Relaxed structures: In0.0625Ga0.9375As0.625Sb0.375/Al0.9375Ga0.0625As on GaAs(001)

Each layer is strained to the substrate's lattice, and an alloy is one quasirandom cell.

A superlattice of the two layers (Al23As37Ga23In2Sb11), relaxed in r2SCAN:
96
Lattice="7.9917 0 0 0 7.9917 0 0 0 35.1215" pbc="T T T"
Ga 4.065 0 0.711
In 7.899 0.027 0.733
Ga 4.07 3.997 0.71
Ga 7.894 3.962 0.731
Sb 1.998 3.965 2.249
As 5.969 3.973 2.233
Sb 2.086 0.023 2.343
As 5.88 0.021 2.32
Ga 5.911 2.014 3.742
Ga 5.965 5.974 3.651
Ga 1.991 5.962 3.84
Ga 2.108 2.023 3.935
As 4.054 2.014 5.342
Sb 7.961 2.003 5.357
Sb 4.029 5.979 5.357
Sb 7.931 5.996 5.354
Ga 4.013 0.103 6.85
Ga 4.017 3.893 6.859
Ga 7.979 0.005 6.979
Ga 7.976 3.998 6.982
As 2.04 0.035 8.325
As 5.955 0.037 8.331
As 2.05 3.968 8.308
As 5.945 3.967 8.322
Ga 2.122 5.987 9.695
Ga 5.888 5.991 9.668
Ga 2.025 2.014 9.788
Ga 5.972 2.011 9.764
As 7.97 2.082 11.129
As 4.021 1.995 11.22
Sb 7.98 5.924 11.159
As 4.028 5.997 11.214
Ga 4.053 0 12.638
Ga 4.057 3.994 12.628
Ga 7.891 3.885 12.735
In 7.904 0.119 12.77
Sb 2.016 3.94 14.217
As 5.936 3.949 14.185
Sb 2.116 0.034 14.329
As 5.842 0.029 14.285
Ga 5.953 5.963 15.588
Ga 5.873 2.012 15.717
Ga 1.995 5.951 15.795
Ga 2.155 2.023 15.936
Sb 7.954 2.001 17.282
Sb 4.037 5.963 17.321
Sb 7.916 5.989 17.283
As 4.074 2.019 17.386
Al 7.965 0.003 18.928
Al 4.024 0.077 18.85
Al 4.028 3.913 18.899
Al 7.963 3.991 18.936
As 2.019 0.013 20.275
As 5.973 0.012 20.331
As 2.01 3.98 20.291
As 5.984 3.981 20.354
Al 1.997 1.993 21.718
Al 2.018 5.996 21.689
Al 5.979 5.998 21.728
Al 5.995 1.992 21.756
As 0.009 1.995 23.139
As 3.988 1.997 23.142
As 0.012 5.996 23.101
As 3.988 5.995 23.136
Al 0.006 4.006 24.53
Al 3.993 3.998 24.545
Al 0.006 7.982 24.53
Al 3.993 7.99 24.545
As 6.001 0.002 25.938
As 1.995 3.998 25.947
As 6 3.995 25.943
As 1.994 7.991 25.943
Al 1.994 1.995 27.349
Al 1.993 5.998 27.346
Al 6 1.995 27.357
Ga 5.999 5.998 27.355
As 3.988 6.006 28.749
As 0.007 1.996 28.768
As 3.992 1.988 28.753
As 0.009 5.997 28.769
Al 3.989 4.001 30.133
Al 0.01 0 30.182
Al 0.009 3.996 30.173
Al 3.988 7.989 30.178
As 5.974 4.001 31.531
As 2.021 4.003 31.575
As 2 7.986 31.617
As 5.993 7.986 31.571
Al 5.973 2.015 32.94
Al 2.021 2.017 33.004
Al 2.01 5.975 33.024
Al 5.99 5.976 32.961
As 7.961 2.092 34.314
As 4.03 1.999 34.412
As 7.964 5.899 34.37
As 4.033 5.994 34.416
